Relaxed crystal structures

LaEu3Rh2Si6 (P6/mmm), relaxed in r2SCAN:
{"group": "P6/mmm", "cell": {"a": 8.238, "c": 4.338}, "sites": [["La", "1a", 0, 0, 0], ["Eu", "3f", 0.5, 0, 0], ["Rh", "2d", "1/3", "2/3", 0.5], ["Si", "6m", 0.1678, 0.3356, 0.5]]}

Rh5Si3 (Pbam), relaxed in r2SCAN:
{"group": "Pbam", "cell": {"a": 5.348, "b": 10.217, "c": 3.867}, "sites": [["Si", "2a", 0, 0, 0], ["Rh", "2c", 0, 0.5, 0], ["Rh", "4g", 0.1606, 0.2125, 0], ["Rh", "4h", 0.3338, 0.3926, 0.5], ["Si", "4h", 0.4061, 0.1553, 0.5]]}

LaRh3Si2 (Imma), relaxed in r2SCAN:
{"group": "Imma", "cell": {"a": 7.143, "b": 9.804, "c": 5.628}, "sites": [["La", "4e", 0, 0.25, 0.7096], ["Rh", "4c", 0.25, 0.25, 0.25], ["Rh", "8f", 0.2838, 0, 0], ["Si", "8h", 0, 0.0776, 0.1975]]}

SrCoRhSi2 (P4/nmm), relaxed in r2SCAN:
{"group": "P4/nmm", "origin": 2, "cell": {"a": 4.06, "c": 10.588}, "sites": [["Sr", "2c", 0.25, 0.25, 0.7399], ["Rh", "2a", 0.75, 0.25, 0], ["Co", "2b", 0.75, 0.25, 0.5], ["Si", "2c", 0.25, 0.25, 0.1143], ["Si", "2c", 0.25, 0.25, 0.4051]]}

SrCoRhSi2 (P4/nmm), no spin, relaxed in r2SCAN:
{"group": "P4/nmm", "origin": 2, "cell": {"a": 4.025, "c": 10.7}, "sites": [["Sr", "2c", 0.25, 0.25, 0.7418], ["Rh", "2a", 0.75, 0.25, 0], ["Co", "2b", 0.75, 0.25, 0.5], ["Si", "2c", 0.25, 0.25, 0.1143], ["Si", "2c", 0.25, 0.25, 0.4002]]}

Sr2CoRh3Si4 (P-4m2), relaxed in r2SCAN:
{"group": "P-4m2", "cell": {"a": 4.071, "c": 10.656}, "sites": [["Sr", "2g", 0, 0.5, 0.7465], ["Rh", "1a", 0, 0, 0], ["Rh", "1b", 0.5, 0.5, 0], ["Rh", "1c", 0.5, 0.5, 0.5], ["Co", "1d", 0, 0, 0.5], ["Si", "2g", 0, 0.5, 0.1136], ["Si", "2g", 0, 0.5, 0.3921]]}

SrRhIrSi2 (I-4m2), relaxed in r2SCAN:
{"group": "I-4m2", "cell": {"a": 4.122, "c": 10.536}, "sites": [["Sr", "2a", 0, 0, 0], ["Rh", "2c", 0, 0.5, 0.25], ["Ir", "2d", 0, 0.5, 0.75], ["Si", "4e", 0, 0, 0.3648]]}

BaLaRh4Si4 (Cmmm), relaxed in r2SCAN:
{"group": "Cmmm", "cell": {"a": 11.153, "b": 5.821, "c": 5.822}, "sites": [["La", "2a", 0, 0, 0], ["Ba", "2c", 0.5, 0, 0.5], ["Rh", "8m", 0.25, 0.25, 0.2481], ["Si", "4g", 0.3577, 0, 0], ["Si", "4h", 0.1441, 0, 0.5]]}

Sr3Co2Rh4Si6 (I-4m2), relaxed in r2SCAN:
{"group": "I-4m2", "cell": {"a": 4.058, "c": 31.875}, "sites": [["Sr", "2a", 0, 0, 0], ["Sr", "4e", 0, 0, 0.3348], ["Rh", "2c", 0, 0.5, 0.25], ["Rh", "2d", 0, 0.5, 0.75], ["Co", "4f", 0, 0.5, 0.0826], ["Rh", "4f", 0, 0.5, 0.9173], ["Si", "4e", 0, 0, 0.4537], ["Si", "4e", 0, 0, 0.1188], ["Si", "4e", 0, 0, 0.2119]]}

SrCoRhSi2 (I-4m2), relaxed in r2SCAN:
{"group": "I-4m2", "cell": {"a": 4.019, "c": 10.707}, "sites": [["Sr", "2a", 0, 0, 0], ["Rh", "2c", 0, 0.5, 0.25], ["Co", "2d", 0, 0.5, 0.75], ["Si", "4e", 0, 0, 0.3586]]}
